Relaxed structures from a DFT study of Ta(NH)I2 adsorbed on N-terminated ε-TaN(10-11)

They can include metastable forms and reference structures, such as a clean host or a free molecule. Learned potentials proposed many of the starting structures, and made any amorphous part.

A slab (HI2N49Ta49), relaxed in rev-vdW-DF2 with the first 56 atoms held:
101
Lattice="10.7408 0 0 0 10.4199 0 0 0 25" pbc="T T F"
N 3.712 1.023 6
N 9.083 3.628 6
N 3.712 6.233 6
N 9.083 8.838 6
Ta 5.541 0 6.553
Ta 0.17 2.605 6.553
Ta 5.541 5.21 6.553
Ta 0.17 7.815 6.553
Ta 2.224 0 6.961
N 7.594 0.559 6.961
Ta 7.594 2.605 6.961
N 2.224 3.164 6.961
Ta 2.224 5.21 6.961
N 7.594 5.769 6.961
Ta 7.594 7.815 6.961
N 2.224 8.374 6.961
Ta 9.648 0 7.369
Ta 4.277 2.605 7.369
Ta 9.648 5.21 7.369
Ta 4.277 7.815 7.369
N 0.735 1.023 7.922
N 6.106 3.628 7.922
N 0.735 6.233 7.922
N 6.106 8.838 7.922
N 5.292 1.023 8.447
N 10.662 3.628 8.447
N 5.292 6.233 8.447
N 10.662 8.838 8.447
Ta 7.12 0 9
Ta 1.75 2.605 9
Ta 7.12 5.21 9
Ta 1.75 7.815 9
Ta 3.803 0 9.408
N 9.174 0.559 9.408
Ta 9.174 2.605 9.408
N 3.803 3.164 9.408
Ta 3.803 5.21 9.408
N 9.174 5.769 9.408
Ta 9.174 7.815 9.408
N 3.803 8.374 9.408
Ta 0.486 0 9.816
Ta 5.857 2.605 9.816
Ta 0.486 5.21 9.816
Ta 5.857 7.815 9.816
N 2.315 1.023 10.369
N 7.685 3.628 10.369
N 2.315 6.233 10.369
N 7.685 8.838 10.369
N 6.872 1.023 10.894
N 1.501 3.628 10.894
N 6.872 6.233 10.894
N 1.501 8.838 10.894
Ta 8.7 0 11.447
Ta 3.33 2.605 11.447
Ta 8.7 5.21 11.447
Ta 3.33 7.815 11.447
N 5.38 3.152 11.841
N 0.021 5.781 11.813
Ta 5.395 10.397 11.849
N 0.021 0.569 11.861
Ta 0.023 2.606 11.867
Ta 5.39 5.2 11.859
Ta 0.018 7.824 11.863
N 5.392 8.359 11.863
Ta 2.071 0.005 12.277
Ta 7.429 2.592 12.256
Ta 2.08 5.197 12.265
Ta 7.445 7.82 12.283
N 3.908 1.012 12.786
N 9.244 3.627 12.774
N 3.897 6.233 12.8
N 9.26 8.852 12.809
N 8.417 1.007 13.331
N 3.058 3.575 13.339
N 8.429 6.206 13.384
N 3.058 8.812 13.364
Ta 10.299 5.23 13.814
Ta 10.348 0.046 13.93
Ta 4.989 2.596 13.911
Ta 5.002 7.808 13.925
N 1.643 0.648 14.327
N 7.005 3.153 14.327
Ta 6.837 5.165 14.251
N 1.632 5.798 14.284
Ta 1.482 7.848 14.331
N 7.003 8.41 14.317
Ta 6.871 10.417 14.274
Ta 1.527 2.634 14.407
Ta 3.735 0.019 14.592
Ta 9.091 2.661 14.579
Ta 3.746 5.128 14.672
Ta 9.127 7.829 14.663
N 10.728 8.884 15.148
N 5.378 0.981 15.163
N 5.372 6.153 15.161
N 10.606 3.731 15.385
N 2.515 4.012 16.043
Ta 0.899 5.296 16.146
H 2.913 3.505 16.84
I 9.086 6.391 17.217
I 2.376 7.492 17.223

A slab (HI2N49Ta49), relaxed in rev-vdW-DF2 with the first 56 atoms held:
101
Lattice="10.7408 0 0 0 10.4199 0 0 0 25" pbc="T T F"
N 3.712 1.023 6
N 9.083 3.628 6
N 3.712 6.233 6
N 9.083 8.838 6
Ta 5.541 0 6.553
Ta 0.17 2.605 6.553
Ta 5.541 5.21 6.553
Ta 0.17 7.815 6.553
Ta 2.224 0 6.961
N 7.594 0.559 6.961
Ta 7.594 2.605 6.961
N 2.224 3.164 6.961
Ta 2.224 5.21 6.961
N 7.594 5.769 6.961
Ta 7.594 7.815 6.961
N 2.224 8.374 6.961
Ta 9.648 0 7.369
Ta 4.277 2.605 7.369
Ta 9.648 5.21 7.369
Ta 4.277 7.815 7.369
N 0.735 1.023 7.922
N 6.106 3.628 7.922
N 0.735 6.233 7.922
N 6.106 8.838 7.922
N 5.292 1.023 8.447
N 10.662 3.628 8.447
N 5.292 6.233 8.447
N 10.662 8.838 8.447
Ta 7.12 0 9
Ta 1.75 2.605 9
Ta 7.12 5.21 9
Ta 1.75 7.815 9
Ta 3.803 0 9.408
N 9.174 0.559 9.408
Ta 9.174 2.605 9.408
N 3.803 3.164 9.408
Ta 3.803 5.21 9.408
N 9.174 5.769 9.408
Ta 9.174 7.815 9.408
N 3.803 8.374 9.408
Ta 0.486 0 9.816
Ta 5.857 2.605 9.816
Ta 0.486 5.21 9.816
Ta 5.857 7.815 9.816
N 2.315 1.023 10.369
N 7.685 3.628 10.369
N 2.315 6.233 10.369
N 7.685 8.838 10.369
N 6.872 1.023 10.894
N 1.501 3.628 10.894
N 6.872 6.233 10.894
N 1.501 8.838 10.894
Ta 8.7 0 11.447
Ta 3.33 2.605 11.447
Ta 8.7 5.21 11.447
Ta 3.33 7.815 11.447
Ta 5.392 5.206 11.85
N 0.022 5.784 11.806
N 0.01 0.55 11.866
Ta 0.021 2.592 11.865
N 5.383 3.167 11.857
Ta 0.01 7.816 11.86
N 5.385 8.372 11.862
Ta 5.386 10.414 11.85
Ta 7.438 2.603 12.268
Ta 2.084 5.199 12.25
Ta 7.441 7.825 12.281
Ta 2.062 10.416 12.267
N 3.895 1.022 12.79
N 9.273 3.626 12.798
N 3.918 6.234 12.796
N 9.254 8.842 12.821
N 3.032 3.588 13.347
N 8.431 6.196 13.314
N 3.032 8.812 13.346
N 8.406 0.991 13.372
Ta 10.377 5.216 13.842
Ta 4.959 2.641 13.928
Ta 10.35 10.398 13.941
Ta 4.985 7.834 13.952
Ta 6.836 0.016 14.264
N 1.619 0.6 14.317
Ta 1.465 2.617 14.295
N 6.965 3.212 14.267
N 1.654 5.784 14.269
Ta 1.485 7.795 14.277
N 6.978 8.441 14.296
Ta 6.934 5.219 14.391
Ta 3.712 0.049 14.596
Ta 3.738 5.247 14.607
Ta 9.026 2.653 14.659
Ta 9.073 7.687 14.674
N 5.346 1.001 15.163
N 5.346 6.209 15.188
N 10.719 8.754 15.158
N 0.007 3.675 15.277
N 8.132 6.335 16.078
Ta 9.563 4.957 16.467
H 7.462 6.654 16.796
I 8.253 2.698 17.461
I 0.899 5.93 17.878

A slab (HI2N49Ta49), relaxed in rev-vdW-DF2 with the first 56 atoms held:
101
Lattice="10.7408 0 0 0 10.4199 0 0 0 25" pbc="T T F"
N 3.712 1.023 6
N 9.083 3.628 6
N 3.712 6.233 6
N 9.083 8.838 6
Ta 5.541 0 6.553
Ta 0.17 2.605 6.553
Ta 5.541 5.21 6.553
Ta 0.17 7.815 6.553
Ta 2.224 0 6.961
N 7.594 0.559 6.961
Ta 7.594 2.605 6.961
N 2.224 3.164 6.961
Ta 2.224 5.21 6.961
N 7.594 5.769 6.961
Ta 7.594 7.815 6.961
N 2.224 8.374 6.961
Ta 9.648 0 7.369
Ta 4.277 2.605 7.369
Ta 9.648 5.21 7.369
Ta 4.277 7.815 7.369
N 0.735 1.023 7.922
N 6.106 3.628 7.922
N 0.735 6.233 7.922
N 6.106 8.838 7.922
N 5.292 1.023 8.447
N 10.662 3.628 8.447
N 5.292 6.233 8.447
N 10.662 8.838 8.447
Ta 7.12 0 9
Ta 1.75 2.605 9
Ta 7.12 5.21 9
Ta 1.75 7.815 9
Ta 3.803 0 9.408
N 9.174 0.559 9.408
Ta 9.174 2.605 9.408
N 3.803 3.164 9.408
Ta 3.803 5.21 9.408
N 9.174 5.769 9.408
Ta 9.174 7.815 9.408
N 3.803 8.374 9.408
Ta 0.486 0 9.816
Ta 5.857 2.605 9.816
Ta 0.486 5.21 9.816
Ta 5.857 7.815 9.816
N 2.315 1.023 10.369
N 7.685 3.628 10.369
N 2.315 6.233 10.369
N 7.685 8.838 10.369
N 6.872 1.023 10.894
N 1.501 3.628 10.894
N 6.872 6.233 10.894
N 1.501 8.838 10.894
Ta 8.7 0 11.447
Ta 3.33 2.605 11.447
Ta 8.7 5.21 11.447
Ta 3.33 7.815 11.447
N 0.022 0.574 11.806
Ta 5.392 10.416 11.85
Ta 0.01 2.606 11.861
N 5.385 3.162 11.862
Ta 5.386 5.204 11.85
N 0.01 5.76 11.866
Ta 0.021 7.802 11.865
N 5.383 8.376 11.857
Ta 2.085 10.409 12.25
Ta 7.441 2.615 12.281
Ta 2.062 5.206 12.267
Ta 7.438 7.813 12.268
N 3.919 1.024 12.796
N 9.254 3.632 12.821
N 3.895 6.232 12.79
N 9.273 8.836 12.798
N 8.431 0.986 13.314
N 3.032 3.602 13.346
N 3.032 8.798 13.347
N 8.406 6.201 13.372
Ta 10.377 0.007 13.842
Ta 10.349 5.188 13.941
Ta 4.959 7.85 13.928
Ta 4.985 2.624 13.952
N 1.654 0.575 14.268
Ta 1.485 2.586 14.277
N 6.978 3.231 14.296
Ta 6.836 5.226 14.264
N 1.619 5.81 14.317
Ta 1.465 7.827 14.295
N 6.964 8.422 14.267
Ta 6.934 0.008 14.391
Ta 3.737 0.037 14.607
Ta 3.712 5.259 14.597
Ta 9.072 2.476 14.675
Ta 9.025 7.863 14.659
N 5.346 0.999 15.188
N 10.719 3.544 15.158
N 5.346 6.211 15.163
N 0.007 8.884 15.276
N 8.132 1.124 16.079
Ta 9.562 10.163 16.467
H 7.463 1.443 16.796
I 8.253 7.904 17.462
I 0.896 0.721 17.878

A slab (HI2N49Ta49), relaxed in rev-vdW-DF2 with the first 56 atoms held:
101
Lattice="10.7408 0 0 0 10.4199 0 0 0 25" pbc="T T F"
N 3.712 1.023 6
N 9.083 3.628 6
N 3.712 6.233 6
N 9.083 8.838 6
Ta 5.541 0 6.553
Ta 0.17 2.605 6.553
Ta 5.541 5.21 6.553
Ta 0.17 7.815 6.553
Ta 2.224 0 6.961
N 7.594 0.559 6.961
Ta 7.594 2.605 6.961
N 2.224 3.164 6.961
Ta 2.224 5.21 6.961
N 7.594 5.769 6.961
Ta 7.594 7.815 6.961
N 2.224 8.374 6.961
Ta 9.648 0 7.369
Ta 4.277 2.605 7.369
Ta 9.648 5.21 7.369
Ta 4.277 7.815 7.369
N 0.735 1.023 7.922
N 6.106 3.628 7.922
N 0.735 6.233 7.922
N 6.106 8.838 7.922
N 5.292 1.023 8.447
N 10.662 3.628 8.447
N 5.292 6.233 8.447
N 10.662 8.838 8.447
Ta 7.12 0 9
Ta 1.75 2.605 9
Ta 7.12 5.21 9
Ta 1.75 7.815 9
Ta 3.803 0 9.408
N 9.174 0.559 9.408
Ta 9.174 2.605 9.408
N 3.803 3.164 9.408
Ta 3.803 5.21 9.408
N 9.174 5.769 9.408
Ta 9.174 7.815 9.408
N 3.803 8.374 9.408
Ta 0.486 0 9.816
Ta 5.857 2.605 9.816
Ta 0.486 5.21 9.816
Ta 5.857 7.815 9.816
N 2.315 1.023 10.369
N 7.685 3.628 10.369
N 2.315 6.233 10.369
N 7.685 8.838 10.369
N 6.872 1.023 10.894
N 1.501 3.628 10.894
N 6.872 6.233 10.894
N 1.501 8.838 10.894
Ta 8.7 0 11.447
Ta 3.33 2.605 11.447
Ta 8.7 5.21 11.447
Ta 3.33 7.815 11.447
N 5.378 3.169 11.844
Ta 0.031 7.789 11.848
N 0.007 0.553 11.851
Ta 0.006 2.602 11.86
Ta 5.391 5.207 11.856
N 0.02 5.748 11.865
N 5.384 8.366 11.85
Ta 5.399 10.407 11.861
Ta 7.426 2.597 12.277
Ta 2.08 5.215 12.274
Ta 7.446 7.818 12.261
Ta 2.062 10.416 12.269
N 3.888 1.018 12.786
N 9.248 3.637 12.8
N 3.903 6.229 12.804
N 9.293 8.825 12.78
N 8.436 6.223 13.311
N 3.054 8.819 13.342
N 8.44 0.977 13.398
N 3.015 3.604 13.36
Ta 4.89 2.601 13.88
Ta 10.354 5.188 13.943
Ta 4.98 7.847 13.924
Ta 10.368 10.383 13.906
N 1.633 0.561 14.335
Ta 1.461 2.575 14.263
N 6.92 3.236 14.283
Ta 6.894 5.279 14.273
N 1.65 5.785 14.329
Ta 1.519 7.793 14.266
N 7.048 8.363 14.326
Ta 6.88 10.377 14.303
Ta 3.746 0.026 14.591
Ta 9.106 7.822 14.588
Ta 8.995 2.61 14.682
Ta 3.733 5.243 14.661
N 5.411 6.257 15.124
N 0.022 8.769 15.149
N 10.735 3.54 15.156
N 5.387 1.02 15.344
N 4.658 3.645 15.762
Ta 6.463 2.496 16.198
H 3.944 3.258 16.404
I 8.584 0.592 16.785
I 6.418 3.369 18.768

A slab (HI2N49Ta49), relaxed in rev-vdW-DF2 with the first 56 atoms held:
101
Lattice="10.7408 0 0 0 10.4199 0 0 0 25" pbc="T T F"
N 3.712 1.023 6
N 9.083 3.628 6
N 3.712 6.233 6
N 9.083 8.838 6
Ta 5.541 0 6.553
Ta 0.17 2.605 6.553
Ta 5.541 5.21 6.553
Ta 0.17 7.815 6.553
Ta 2.224 0 6.961
N 7.594 0.559 6.961
Ta 7.594 2.605 6.961
N 2.224 3.164 6.961
Ta 2.224 5.21 6.961
N 7.594 5.769 6.961
Ta 7.594 7.815 6.961
N 2.224 8.374 6.961
Ta 9.648 0 7.369
Ta 4.277 2.605 7.369
Ta 9.648 5.21 7.369
Ta 4.277 7.815 7.369
N 0.735 1.023 7.922
N 6.106 3.628 7.922
N 0.735 6.233 7.922
N 6.106 8.838 7.922
N 5.292 1.023 8.447
N 10.662 3.628 8.447
N 5.292 6.233 8.447
N 10.662 8.838 8.447
Ta 7.12 0 9
Ta 1.75 2.605 9
Ta 7.12 5.21 9
Ta 1.75 7.815 9
Ta 3.803 0 9.408
N 9.174 0.559 9.408
Ta 9.174 2.605 9.408
N 3.803 3.164 9.408
Ta 3.803 5.21 9.408
N 9.174 5.769 9.408
Ta 9.174 7.815 9.408
N 3.803 8.374 9.408
Ta 0.486 0 9.816
Ta 5.857 2.605 9.816
Ta 0.486 5.21 9.816
Ta 5.857 7.815 9.816
N 2.315 1.023 10.369
N 7.685 3.628 10.369
N 2.315 6.233 10.369
N 7.685 8.838 10.369
N 6.872 1.023 10.894
N 1.501 3.628 10.894
N 6.872 6.233 10.894
N 1.501 8.838 10.894
Ta 8.7 0 11.447
Ta 3.33 2.605 11.447
Ta 8.7 5.21 11.447
Ta 3.33 7.815 11.447
Ta 0.023 2.59 11.849
N 5.387 8.39 11.815
Ta 5.38 0.004 11.851
N 0.019 0.546 11.863
N 5.377 3.155 11.858
Ta 5.393 5.197 11.857
N 0.011 5.767 11.859
Ta 0.015 7.808 11.859
Ta 7.445 7.817 12.249
Ta 2.073 0.003 12.277
Ta 7.44 2.595 12.257
Ta 2.078 5.21 12.277
N 3.889 1.026 12.816
N 9.275 3.621 12.789
N 3.907 6.228 12.814
N 9.272 8.836 12.81
N 8.422 1.003 13.325
N 8.425 6.21 13.349
N 3.05 3.613 13.394
N 3.031 8.806 13.367
Ta 10.348 0 13.94
Ta 4.98 2.594 13.933
Ta 10.329 5.221 13.932
Ta 4.962 7.845 13.862
Ta 6.91 5.154 14.232
N 6.979 8.426 14.207
Ta 6.879 0.001 14.253
N 1.617 0.59 14.307
Ta 1.48 2.593 14.269
N 6.999 3.15 14.315
N 1.597 5.814 14.287
Ta 1.458 7.807 14.276
Ta 9.09 2.637 14.593
Ta 3.666 5.251 14.714
Ta 9.023 7.85 14.677
Ta 3.727 10.407 14.668
N 5.39 0.965 15.145
N -0.001 3.585 15.158
N 5.497 6.232 15.178
N 10.7 8.776 15.167
Ta 4.621 7.326 16.59
N 3.417 5.815 16.718
H 2.633 5.592 17.338
I 7.372 7.773 17.414
I 3.124 9.575 17.407
